Relaxed crystal structures

VCl2 (Fd-3m), relaxed in r2SCAN+U+rVV10:
{"group": "Fd-3m", "origin": 2, "cell": {"a": 10.133}, "sites": [["V", "16d", 0.5, 0.5, 0.5], ["Cl", "32e", 0.254, 0.254, 0.254]]}

CrVCl4 (C2/c), relaxed in r2SCAN+U+rVV10:
{"group": "C2/c", "cell": {"a": 9.849, "b": 10.086, "c": 7.171, "beta": 131.53}, "sites": [["V", "4a", 0, 0, 0], ["Cr", "4d", 0.25, 0.25, 0.5], ["Cl", "8f", 0.2365, 0.0089, 0.4667], ["Cl", "8f", 0.985, 0.2453, 0.9853]]}

RuVCl6 (C2), relaxed in r2SCAN+U+rVV10:
{"group": "C2", "cell": {"a": 7.039, "b": 9.777, "c": 10.964, "beta": 107.93}, "sites": [["Ru", "4c", 0.0837, 0, 0.1665], ["V", "4c", 0.0829, 0.7481, 0.6672], ["Cl", "4c", 0.0858, 0.7574, 0.1745], ["Cl", "4c", 0.0884, 0.992, 0.6781], ["Cl", "4c", 0.0905, 0.2391, 0.1766], ["Cl", "4c", 0.0936, 0.5068, 0.6768], ["Cl", "4c", 0.2264, 0.9976, 0.0015], ["Cl", "4c", 0.2313, 0.7505, 0.4988]]}

InVCl3 (Imma), relaxed in r2SCAN+U+rVV10:
{"group": "Imma", "cell": {"a": 6.937, "b": 9.772, "c": 7.049}, "sites": [["V", "4a", 0, 0, 0], ["In", "4e", 0, 0.25, 0.5072], ["Cl", "4e", 0, 0.25, 0.0586], ["Cl", "8g", 0.25, 0.968, 0.25]]}
